Relaxed surfaces of K3In4Bi4 (C2/m)

Miller indices refer to the conventional cell with roughly a = 11.6 Å, b = 4.8 Å, c = 15.5 Å, beta = 104.9°. A slab's termination, or an adsorbate's site, needn't be the most stable one. Unless it was free, the lattice is the bulk crystal's, which may come from another functional.

A (001) slab (4 Bi, 4 In and 3 K atoms), relaxed in r2SCAN+rVV10:
11
Lattice="4.7617 0 0 -2.3808 5.9096 0 0 0 26.6754" pbc="T T F"
K 0 2.143 7.721
Bi 2.381 4.652 8.184
In 0 5.625 9.742
In 2.381 2.563 10.439
Bi 0 3.508 11.931
K 0 0 13.338
Bi 2.381 2.402 14.744
In 0 3.347 16.237
In 2.381 0.285 16.933
Bi 0 1.258 18.491
K 2.381 3.766 18.955
